Relaxed crystal structures

BaSmMn2O5 (P4/mmm), relaxed in HSE06:
{"group": "P4/mmm", "cell": {"a": 3.949, "c": 7.654}, "sites": [["Ba", "1a", 0, 0, 0], ["Sm", "1b", 0, 0, 0.5], ["Mn", "2h", 0.5, 0.5, 0.2642], ["O", "1c", 0.5, 0.5, 0], ["O", "4i", 0, 0.5, 0.3096]]}

BaSmFe2O5 (P4/mmm), relaxed in HSE06:
{"group": "P4/mmm", "cell": {"a": 3.941, "c": 7.512}, "sites": [["Ba", "1a", 0, 0, 0], ["Sm", "1b", 0, 0, 0.5], ["Fe", "2h", 0.5, 0.5, 0.2678], ["O", "1c", 0.5, 0.5, 0], ["O", "4i", 0, 0.5, 0.3049]]}

Sm2NiIrO6 (P21/c), relaxed in HSE06:
{"group": "P2_1/n", "cell": {"a": 5.31, "b": 5.813, "c": 7.63, "beta": 90.75}, "sites": [["Sm", "4e", 0.9766, 0.0731, 0.2508], ["Ni", "2c", 0, 0.5, 0], ["Ir", "2b", 0.5, 0, 0], ["O", "4e", 0.1077, 0.4597, 0.2546], ["O", "4e", 0.685, 0.3023, 0.0549], ["O", "4e", 0.6963, 0.308, 0.4485]]}

Na3Sm2Ru3O12 (P-1), relaxed in HSE06:
{"group": "P-1", "cell": {"a": 5.361, "b": 5.636, "c": 7.773, "alpha": 90.38, "beta": 90.3, "gamma": 90.49}, "sites": [["Sm", "2i", 0.9833, 0.0689, 0.2347], ["Na", "2i", 0.5095, 0.5473, 0.2263], ["Na", "1c", 0, 0.5, 0], ["Ru", "1d", 0.5, 0, 0], ["Ru", "1g", 0, 0.5, 0.5], ["Ru", "1f", 0.5, 0, 0.5], ["O", "2i", 0.0942, 0.4717, 0.2729], ["O", "2i", 0.4119, 0.9633, 0.2572], ["O", "2i", 0.6855, 0.2681, 0.0612], ["O", "2i", 0.2006, 0.1704, 0.9704], ["O", "2i", 0.7149, 0.2743, 0.4443], ["O", "2i", 0.1983, 0.1959, 0.5429]]}

Sm2CuFeO6 (P21/c), relaxed in HSE06:
{"group": "P2_1/n", "cell": {"a": 5.338, "b": 5.56, "c": 7.624, "beta": 90.18}, "sites": [["Sm", "4e", 0.9848, 0.0609, 0.2502], ["Fe", "2c", 0, 0.5, 0], ["Cu", "2b", 0.5, 0, 0], ["O", "4e", 0.0909, 0.4745, 0.25], ["O", "4e", 0.703, 0.2966, 0.0475], ["O", "4e", 0.7023, 0.2956, 0.4517]]}

Sm4Fe3TiO12 (P-1), relaxed in HSE06:
{"group": "P-1", "cell": {"a": 5.392, "b": 5.689, "c": 7.652, "alpha": 89.82, "beta": 90.43, "gamma": 89.73}, "sites": [["Sm", "2i", 0.9815, 0.0627, 0.2506], ["Sm", "2i", 0.5157, 0.5708, 0.249], ["Ti", "1c", 0, 0.5, 0], ["Fe", "1d", 0.5, 0, 0], ["Fe", "1g", 0, 0.5, 0.5], ["Fe", "1f", 0.5, 0, 0.5], ["O", "2i", 0.1015, 0.466, 0.2473], ["O", "2i", 0.3976, 0.969, 0.253], ["O", "2i", 0.7075, 0.3194, 0.051], ["O", "2i", 0.1782, 0.2106, 0.9469], ["O", "2i", 0.7017, 0.3015, 0.4468], ["O", "2i", 0.1986, 0.2018, 0.5521]]}

Sm4Fe3TiO12 (P-1), relaxed in r2SCAN+U:
{"group": "P-1", "cell": {"a": 5.402, "b": 5.703, "c": 7.674, "alpha": 89.82, "beta": 90.44, "gamma": 89.76}, "sites": [["Sm", "2i", 0.9815, 0.0624, 0.2506], ["Sm", "2i", 0.5154, 0.5702, 0.2492], ["Ti", "1c", 0, 0.5, 0], ["Fe", "1d", 0.5, 0, 0], ["Fe", "1g", 0, 0.5, 0.5], ["Fe", "1f", 0.5, 0, 0.5], ["O", "2i", 0.1016, 0.4658, 0.2477], ["O", "2i", 0.3968, 0.9689, 0.2526], ["O", "2i", 0.706, 0.3188, 0.0512], ["O", "2i", 0.1788, 0.2098, 0.9466], ["O", "2i", 0.7008, 0.3014, 0.4469], ["O", "2i", 0.1983, 0.202, 0.5522]]}

Sm4Fe3GeO12 (P-1), relaxed in HSE06:
{"group": "P-1", "cell": {"a": 5.38, "b": 5.664, "c": 7.61, "alpha": 89.63, "beta": 90.26, "gamma": 89.83}, "sites": [["Sm", "2i", 0.984, 0.0628, 0.2485], ["Sm", "2i", 0.5167, 0.5687, 0.2485], ["Ge", "1c", 0, 0.5, 0], ["Fe", "1d", 0.5, 0, 0], ["Fe", "1g", 0, 0.5, 0.5], ["Fe", "1f", 0.5, 0, 0.5], ["O", "2i", 0.1, 0.4683, 0.2428], ["O", "2i", 0.4035, 0.9709, 0.2511], ["O", "2i", 0.715, 0.3227, 0.0497], ["O", "2i", 0.1744, 0.2162, 0.9487], ["O", "2i", 0.7018, 0.3015, 0.4489], ["O", "2i", 0.198, 0.202, 0.5496]]}

Sm3Fe4ThO12 (P1), relaxed in HSE06:
{"group": "P1", "cell": {"a": 5.402, "b": 5.704, "c": 7.709, "alpha": 89.4, "beta": 90.36, "gamma": 89.72}, "sites": [["Th", "1a", 0.516, 0.563, 0.246], ["Sm", "1a", 0.4833, 0.4166, 0.7588], ["Sm", "1a", 0.9799, 0.0562, 0.2502], ["Sm", "1a", 0.0197, 0.9228, 0.7589], ["Fe", "1a", 0.001, 0.4855, -0.0015], ["Fe", "1a", 0.4986, -0.01, 0.0012], ["Fe", "1a", 0.0017, 0.4874, 0.5083], ["Fe", "1a", 0.4988, -0.0096, 0.5083], ["O", "1a", 0.103, 0.4567, 0.2578], ["O", "1a", 0.8958, 0.5241, 0.7508], ["O", "1a", 0.3931, 0.9575, 0.2613], ["O", "1a", 0.6086, 0.0221, 0.7471], ["O", "1a", 0.6974, 0.3051, 0.0573], ["O", "1a", 0.3017, 0.6711, 0.9553], ["O", "1a", 0.1819, 0.1873, 0.9548], ["O", "1a", 0.8115, 0.7856, 0.059], ["O", "1a", 0.6986, 0.292, 0.4459], ["O", "1a", 0.3007, 0.6863, 0.5581], ["O", "1a", 0.1984, 0.1896, 0.5607], ["O", "1a", 0.7964, 0.7856, 0.4446]]}

BaSm3Fe4O11 (Pm), relaxed in HSE06:
{"group": "Pm", "cell": {"a": 5.484, "b": 7.676, "c": 5.609, "beta": 90.1}, "sites": [["Ba", "1a", 0, 0, 0], ["Sm", "1a", 0.4834, 0, 0.5277], ["Sm", "1b", 0.5076, 0.5, 0.4421], ["Sm", "1b", 0.9813, 0.5, 0.9348], ["Fe", "2c", 0.4914, 0.2572, 0.9863], ["Fe", "2c", 0.995, 0.2498, 0.478], ["O", "1a", 0.5249, 0, 0.9406], ["O", "1a", 0.8979, 0, 0.4847], ["O", "1b", 0.3954, 0.5, 0.0405], ["O", "2c", 0.2168, 0.2557, 0.7521], ["O", "2c", 0.3, 0.2152, 0.2932], ["O", "2c", 0.721, 0.3093, 0.7032], ["O", "2c", 0.7868, 0.3103, 0.2048]]}

Sm3Fe4ThO12 (R3), relaxed in HSE06:
{"group": "R3", "cell": {"a": 5.572, "c": 26.69}, "sites": [["Th", "3a", 0, 0, 0.133], ["Sm", "3a", 0, 0, 0.3881], ["Sm", "3a", 0, 0, 0.6439], ["Sm", "3a", 0, 0, 0.8874], ["Fe", "3a", 0, 0, 0.0046], ["Fe", "3a", 0, 0, 0.2556], ["Fe", "3a", 0, 0, 0.5069], ["Fe", "3a", 0, 0, 0.7555], ["O", "9b", 0.3924, -0.0234, 0.126], ["O", "9b", 0.5952, 0.007, 0.3773], ["O", "9b", 0.4017, -0.0088, 0.625], ["O", "9b", 0.5835, -0.018, 0.8738]]}

Sm3Fe4ThO12 (Pm), relaxed in HSE06:
{"group": "Pm", "cell": {"a": 7.298, "b": 3.214, "c": 9.969, "beta": 90.51}, "sites": [["Sm", "1a", 0, 0, 0], ["Sm", "1a", 0.4988, 0, 0.4874], ["Sm", "1b", 0.5075, 0.5, 0.9831], ["Fe", "1a", 0.2518, 0, 0.7457], ["Fe", "1a", 0.7495, 0, 0.7443], ["Fe", "1b", 0.2568, 0.5, 0.2342], ["Fe", "1b", 0.7444, 0.5, 0.2356], ["Th", "1b", 0.9964, 0.5, 0.4918], ["O", "1a", 0.0001, 0, 0.6651], ["O", "1a", 0.1931, 0, 0.3787], ["O", "1a", 0.3063, 0, 0.1086], ["O", "1a", 0.5017, 0, 0.8112], ["O", "1a", 0.6937, 0, 0.099], ["O", "1a", 0.8077, 0, 0.3836], ["O", "1b", 0.0028, 0.5, 0.1731], ["O", "1b", 0.1962, 0.5, 0.8781], ["O", "1b", 0.3013, 0.5, 0.6048], ["O", "1b", 0.4979, 0.5, 0.3169], ["O", "1b", 0.6966, 0.5, 0.6048], ["O", "1b", 0.8088, 0.5, 0.8754]]}
